Relaxed structures from a DFT study of one Li atom on free-standing pristine monolayer GaSe

They can include metastable forms and reference structures, such as a clean host or a free molecule. Learned potentials proposed many of the starting structures, and made any amorphous part.

A slab (Ga32LiSe32, net moment 1 μB), relaxed in r2SCAN+rVV10:
65
Lattice="15.0029 0 0 -7.5014 12.9929 0 0 0 19" pbc="T T F"
Se 1.876 1.081 6.392
Se 5.641 1.073 6.371
Se 9.363 1.075 6.373
Se 13.128 1.079 6.392
Se -0.001 4.334 6.411
Se 3.748 4.343 6.379
Se 7.5 4.331 6.404
Se 11.251 4.341 6.38
Se -1.881 7.575 6.391
Se 1.88 7.574 6.393
Se 5.606 7.569 6.372
Se 9.396 7.568 6.371
Se -3.748 10.824 6.407
Se -0.001 10.828 6.389
Se 3.746 10.824 6.406
Se 7.501 10.815 6.394
Ga 0.001 2.158 7.53
Ga 3.768 2.17 7.549
Ga 7.5 2.155 7.543
Ga 11.237 2.169 7.55
Ga 5.616 5.419 7.547
Ga 9.384 5.419 7.547
Ga -3.753 8.647 7.549
Ga 3.753 8.647 7.55
Ga -5.634 11.908 7.531
Ga -1.864 11.918 7.546
Ga 1.863 11.918 7.546
Ga 5.632 11.906 7.531
Ga -1.89 5.418 7.552
Ga 1.888 5.417 7.554
Ga 7.502 8.628 7.552
Ga 0 8.659 7.559
Ga -0.002 2.184 9.959
Ga 3.795 2.2 10.008
Ga 7.498 2.159 9.977
Ga 11.201 2.2 10.008
Ga -1.892 5.424 9.985
Ga 1.89 5.425 9.986
Ga 5.62 5.423 9.98
Ga 9.379 5.426 9.98
Ga -3.756 8.641 9.983
Ga 3.75 8.64 9.983
Ga 7.497 8.614 10.013
Ga -0.002 8.665 10.001
Ga -5.617 11.903 9.96
Ga -1.86 11.922 9.979
Ga 1.857 11.921 9.979
Ga 5.613 11.903 9.959
Se 1.841 1.064 11.15
Se 13.153 1.067 11.146
Se -0.002 4.331 11.133
Se 7.5 4.332 11.128
Se -3.751 10.827 11.125
Se 3.747 10.826 11.125
Se 5.649 1.077 11.165
Se 9.348 1.076 11.163
Se 3.759 4.363 11.167
Se 11.241 4.363 11.166
Se -1.888 7.573 11.158
Se 1.884 7.574 11.159
Se 5.605 7.56 11.17
Se 9.393 7.563 11.171
Se -0.001 10.844 11.156
Se 7.5 10.882 11.165
Li -0.008 0.028 12.629

A slab (Ga32LiSe32, net moment 1 μB), relaxed in r2SCAN+rVV10:
65
Lattice="15.0029 0 0 -7.5014 12.9929 0 0 0 19" pbc="T T F"
Se 1.859 1.073 6.42
Se 5.616 1.078 6.424
Se 9.342 1.07 6.381
Se 13.123 1.114 6.371
Se -0.005 4.33 6.448
Se 3.741 4.319 6.427
Se 7.496 4.329 6.431
Se 11.246 4.333 6.415
Se -1.891 7.57 6.423
Se 1.866 7.57 6.421
Se 5.593 7.557 6.376
Se 9.386 7.569 6.403
Se -3.755 10.824 6.449
Se -0.013 10.819 6.425
Se 3.72 10.811 6.392
Se 7.526 10.796 6.38
Ga 5.634 11.914 7.422
Ga -0.01 2.152 7.571
Ga 3.74 2.154 7.603
Ga 7.494 2.155 7.572
Ga 11.22 2.155 7.57
Ga -1.893 5.414 7.587
Ga 1.88 5.413 7.591
Ga 5.611 5.415 7.571
Ga 9.379 5.417 7.58
Ga -3.76 8.645 7.585
Ga -0.013 8.649 7.597
Ga 3.749 8.641 7.553
Ga 7.484 8.617 7.57
Ga -5.644 11.908 7.574
Ga -1.875 11.915 7.592
Ga 1.856 11.92 7.554
Ga 5.655 11.934 9.825
Ga 0.053 2.17 10.009
Ga 7.498 2.164 10.006
Ga 11.23 2.204 10.027
Ga -1.888 5.428 10.017
Ga 1.893 5.423 10.022
Ga 5.626 5.42 10.004
Ga 9.387 5.429 10.01
Ga -3.749 8.645 10.017
Ga 3.774 8.598 9.99
Ga 7.521 8.631 10.027
Ga 0.004 8.668 10.039
Ga -1.864 11.926 10.023
Ga -5.596 11.96 10.01
Ga 1.831 11.966 9.989
Ga 3.767 2.182 10.05
Se 13.156 1.032 11.132
Se 3.789 10.851 11.071
Se 7.468 10.894 11.136
Se 1.877 1.087 11.212
Se 5.649 1.08 11.193
Se 9.362 1.09 11.19
Se -0.003 4.329 11.165
Se 7.501 4.333 11.155
Se 3.76 4.361 11.192
Se 11.244 4.37 11.194
Se -1.881 7.577 11.193
Se 1.9 7.58 11.187
Se 5.625 7.566 11.189
Se 9.401 7.559 11.199
Se -3.755 10.826 11.165
Se 0.012 10.854 11.187
Li 5.634 11.924 12.629

A slab (Ga32LiSe32, net moment 1 μB), relaxed in r2SCAN+rVV10:
65
Lattice="15.0029 0 0 -7.5014 12.9929 0 0 0 19" pbc="T T F"
Se 1.873 1.058 6.391
Se 5.628 1.05 6.402
Se 9.375 1.06 6.389
Se 13.122 1.05 6.403
Se -0.008 4.308 6.389
Se 3.755 4.308 6.389
Se 7.514 4.29 6.369
Se 11.235 4.289 6.368
Se 9.375 7.547 6.4
Se -1.876 7.576 6.363
Se 1.874 7.553 6.408
Se 5.624 7.575 6.364
Se -3.744 10.792 6.38
Se -0.005 10.796 6.389
Se 3.752 10.796 6.389
Se 7.491 10.792 6.38
Ga -0.002 2.145 7.526
Ga 3.749 2.144 7.525
Ga 7.51 2.144 7.547
Ga 11.24 2.144 7.547
Ga -1.903 5.404 7.544
Ga 1.873 5.377 7.531
Ga 5.649 5.403 7.544
Ga 9.375 5.371 7.542
Ga -3.744 8.633 7.543
Ga -0.016 8.638 7.547
Ga 3.763 8.638 7.547
Ga 7.491 8.633 7.543
Ga -5.628 11.871 7.546
Ga -1.878 11.868 7.548
Ga 5.626 11.868 7.548
Ga 1.873 11.883 7.555
Ga -0.017 2.127 9.954
Ga 3.765 2.127 9.954
Ga 7.517 2.143 9.98
Ga 11.233 2.144 9.98
Ga -1.921 5.395 10.003
Ga 1.874 5.391 9.961
Ga 5.67 5.396 10.003
Ga 9.376 5.371 9.975
Ga -3.741 8.623 9.976
Ga -0.021 8.635 9.98
Ga 3.769 8.635 9.98
Ga 7.489 8.623 9.977
Ga -5.627 11.81 10
Ga -1.877 11.859 9.98
Ga 1.874 11.874 9.996
Ga 5.624 11.859 9.981
Se 1.874 1.071 11.132
Se 5.625 1.05 11.126
Se 13.125 1.05 11.126
Se 1.874 7.547 11.124
Se 9.375 7.544 11.125
Se 9.375 1.059 11.152
Se 0.046 4.269 11.165
Se 3.704 4.27 11.163
Se 7.53 4.291 11.163
Se 11.221 4.291 11.164
Se -1.882 7.564 11.164
Se 5.63 7.564 11.164
Se -3.732 10.771 11.16
Se -0.013 10.787 11.154
Se 3.761 10.787 11.154
Se 7.48 10.772 11.16
Li 1.876 3.171 12.637

A slab (Ga32LiSe32, net moment 1 μB), relaxed in r2SCAN+rVV10:
65
Lattice="15.0029 0 0 -7.5014 12.9929 0 0 0 19" pbc="T T F"
Se 13.092 1.204 6.907
Se 7.586 10.737 6.909
Se 5.631 1.082 7.046
Se 3.751 4.339 7.046
Se 0.019 4.393 7.023
Se 11.248 4.358 7.042
Se 9.396 7.565 7.044
Se -3.691 10.816 7.024
Se 1.857 1.074 7.076
Se 9.366 1.065 7.092
Se 7.5 4.333 7.066
Se -1.849 7.597 7.059
Se 1.915 7.629 7.11
Se 5.604 7.583 7.094
Se 0.06 10.84 7.109
Se 3.829 10.875 7.081
Ga -0.057 2.212 8.132
Ga -5.616 11.84 8.134
Ga 3.756 2.171 8.19
Ga 7.494 2.168 8.226
Ga 11.257 2.186 8.174
Ga -1.874 5.428 8.197
Ga 1.892 5.439 8.215
Ga 5.623 5.409 8.226
Ga 9.384 5.419 8.217
Ga -3.739 8.659 8.198
Ga 0.016 8.673 8.246
Ga 7.52 8.658 8.177
Ga -1.847 11.915 8.215
Ga 5.787 12.003 8.153
Ga 3.785 8.739 8.281
Ga 1.956 11.905 8.28
Li 7.378 12.926 10.029
Ga 3.758 2.171 10.613
Ga 11.252 2.16 10.606
Ga -0.056 2.341 10.603
Ga -1.9 5.429 10.633
Ga 1.883 5.426 10.646
Ga 9.367 5.408 10.648
Ga -3.75 8.635 10.634
Ga 7.498 8.665 10.609
Ga 5.31 11.712 10.646
Ga -5.501 11.777 10.603
Ga -1.861 11.913 10.646
Ga 7.492 2.165 10.657
Ga 5.619 5.409 10.658
Ga -0.008 8.659 10.676
Ga 3.718 8.684 10.727
Ga 1.876 11.874 10.725
Se 1.826 1.056 11.663
Se 13.134 1.058 11.727
Se 7.492 10.843 11.734
Se 5.605 1.083 11.81
Se 9.384 1.093 11.802
Se 3.738 4.315 11.81
Se 7.494 4.328 11.818
Se 11.252 4.319 11.792
Se -0.012 4.385 11.835
Se -1.891 7.571 11.818
Se 1.853 7.554 11.842
Se 5.637 7.583 11.804
Se 9.368 7.584 11.793
Se -3.709 10.793 11.837
Se -0.033 10.823 11.842
Se 3.562 10.722 12.093

A slab (Ga32LiSe32, net moment 1 μB), relaxed in r2SCAN+rVV10:
65
Lattice="15.0029 0 0 -7.5014 12.9929 0 0 0 19" pbc="T T F"
Se -3.682 10.785 7.021
Se 7.43 10.785 7.021
Se 9.375 1.103 7.147
Se -1.867 7.581 7.145
Se 5.615 7.581 7.145
Se 1.874 1.134 7.177
Se 5.617 1.116 7.176
Se 13.134 1.116 7.177
Se 7.497 4.346 7.158
Se 11.253 4.346 7.158
Se 0.002 4.354 7.184
Se 3.746 4.353 7.184
Se 1.874 7.595 7.164
Se 9.375 7.586 7.167
Se 0.002 10.846 7.161
Se 3.746 10.846 7.161
Ga -5.627 11.744 8.081
Ga 7.513 2.187 8.323
Ga 11.238 2.187 8.323
Ga -1.886 5.442 8.325
Ga 1.874 5.446 8.346
Ga 5.633 5.442 8.325
Ga 9.375 5.42 8.321
Ga -3.755 8.678 8.314
Ga -0.009 8.671 8.316
Ga 3.757 8.671 8.316
Ga 7.503 8.678 8.314
Ga -1.893 11.92 8.294
Ga 1.874 11.936 8.316
Ga 5.641 11.92 8.294
Ga -0.047 2.228 8.369
Ga 3.795 2.227 8.37
Li 1.871 0.738 9.643
Ga -5.627 11.053 10.412
Ga -3.747 8.67 10.746
Ga -0.011 8.681 10.747
Ga 3.759 8.681 10.747
Ga 7.494 8.67 10.746
Ga -1.909 11.925 10.729
Ga 1.874 11.937 10.742
Ga 5.657 11.925 10.73
Ga 7.503 2.185 10.753
Ga 11.248 2.184 10.754
Ga 5.632 5.45 10.754
Ga 9.375 5.415 10.751
Ga -1.885 5.45 10.754
Ga 1.874 5.459 10.779
Ga 0.014 2.233 10.864
Ga 3.733 2.233 10.863
Se 5.63 1.094 11.904
Se 9.375 1.101 11.913
Se 13.12 1.094 11.905
Se 7.497 4.345 11.912
Se 11.253 4.345 11.912
Se -0.019 4.409 11.94
Se 3.767 4.408 11.94
Se -1.865 7.59 11.922
Se 1.874 7.63 11.914
Se 5.612 7.59 11.922
Se 9.375 7.579 11.894
Se -3.733 10.827 11.925
Se 7.481 10.827 11.925
Se -0.014 10.86 11.879
Se 3.762 10.86 11.879
Se 1.874 1.151 11.979

A slab (Ga32LiSe32, net moment 1 μB), relaxed in r2SCAN+rVV10:
65
Lattice="15.0029 0 0 -7.5014 12.9929 0 0 0 19" pbc="T T F"
Se 1.844 1.131 7.023
Se 5.601 1.077 7.093
Se 9.345 1.084 7.086
Se 13.09 1.077 7.093
Se 7.467 4.328 7.089
Se 11.223 4.328 7.088
Se -0.049 4.391 7.058
Se 3.736 4.391 7.057
Se -1.896 7.574 7.077
Se 1.844 7.612 7.085
Se 5.583 7.574 7.077
Se 9.345 7.562 7.104
Se -3.764 10.81 7.072
Se -0.044 10.843 7.121
Se 3.731 10.843 7.12
Se 7.451 10.81 7.073
Ga -0.017 2.216 8.136
Ga 3.705 2.217 8.136
Ga 7.473 2.166 8.245
Ga 11.218 2.167 8.245
Ga -1.914 5.433 8.244
Ga 1.844 5.442 8.22
Ga 5.601 5.433 8.244
Ga 9.346 5.398 8.248
Ga -3.779 8.655 8.253
Ga -0.042 8.663 8.251
Ga 3.729 8.664 8.251
Ga 7.465 8.654 8.253
Ga -1.94 11.909 8.269
Ga 1.844 11.92 8.257
Ga 5.627 11.908 8.269
Ga -5.658 11.035 8.586
Li 1.843 0.717 9.354
Ga -0.08 2.211 10.629
Ga 3.768 2.212 10.63
Ga 7.483 2.169 10.676
Ga 11.208 2.169 10.676
Ga -1.915 5.425 10.674
Ga 1.844 5.428 10.653
Ga 5.602 5.424 10.674
Ga 9.346 5.403 10.678
Ga -3.785 8.66 10.685
Ga -0.04 8.654 10.683
Ga 3.727 8.654 10.683
Ga 7.472 8.66 10.684
Ga -1.923 11.904 10.705
Ga 1.844 11.918 10.683
Ga 5.61 11.903 10.705
Ga -5.658 11.725 10.918
Se 1.844 1.117 11.818
Se 5.588 1.098 11.825
Se 13.103 1.098 11.824
Se -0.028 4.337 11.816
Se 3.715 4.337 11.817
Se 7.467 4.329 11.84
Se 11.224 4.328 11.841
Se 1.844 7.577 11.835
Se 9.345 7.569 11.833
Se -0.029 10.829 11.837
Se 3.716 10.829 11.838
Se 9.345 1.085 11.852
Se -1.897 7.564 11.854
Se 5.584 7.564 11.853
Se -3.712 10.768 11.977
Se 7.399 10.768 11.977

A slab (Ga32LiSe32, net moment 1 μB), relaxed in r2SCAN+rVV10:
65
Lattice="15.0029 0 0 -7.5014 12.9929 0 0 0 19" pbc="T T F"
Se 1.875 1.199 7.019
Se -3.68 10.82 7.02
Se 3.742 4.372 7.146
Se 11.232 4.354 7.149
Se 0.001 10.851 7.146
Se 5.619 1.113 7.167
Se 9.363 1.106 7.16
Se 13.1 1.093 7.177
Se -0.021 4.357 7.162
Se 7.485 4.359 7.16
Se -1.893 7.599 7.163
Se 1.859 7.604 7.165
Se 5.602 7.604 7.185
Se 9.342 7.602 7.176
Se 3.731 10.845 7.186
Se 7.455 10.834 7.182
Ga -5.483 12.027 8.078
Ga -0.002 2.179 8.294
Ga 3.736 2.188 8.314
Ga 7.493 2.195 8.323
Ga 11.225 2.199 8.325
Ga -1.9 5.434 8.317
Ga 1.868 5.435 8.317
Ga 5.603 5.426 8.327
Ga 9.363 5.425 8.324
Ga -3.77 8.704 8.294
Ga -0.015 8.697 8.317
Ga 3.721 8.679 8.348
Ga -1.892 11.938 8.314
Ga 1.844 11.936 8.327
Ga 7.469 8.622 8.372
Ga 5.545 11.953 8.373
Li 7.806 11.038 9.648
Ga -4.881 12.375 10.408
Ga 0 2.162 10.73
Ga 3.737 2.198 10.746
Ga -1.901 5.433 10.744
Ga 1.861 5.428 10.748
Ga -3.783 8.716 10.73
Ga -0.025 8.694 10.749
Ga -1.884 11.934 10.746
Ga 7.497 2.198 10.753
Ga 11.231 2.192 10.756
Ga 5.595 5.422 10.756
Ga 9.359 5.435 10.755
Ga 3.708 8.672 10.781
Ga 1.837 11.931 10.756
Ga 7.431 8.674 10.866
Ga 5.571 11.895 10.866
Se 1.863 1.131 11.925
Se 5.623 1.115 11.895
Se 9.363 1.107 11.913
Se 13.112 1.116 11.906
Se -0.026 4.336 11.88
Se 3.732 4.367 11.922
Se 7.485 4.359 11.912
Se 11.233 4.355 11.915
Se -1.914 7.606 11.879
Se 1.828 7.586 11.916
Se 5.564 7.558 11.943
Se 9.367 7.602 11.907
Se -3.745 10.845 11.925
Se -0.008 10.845 11.923
Se 3.671 10.836 11.942
Se 7.439 10.826 11.981
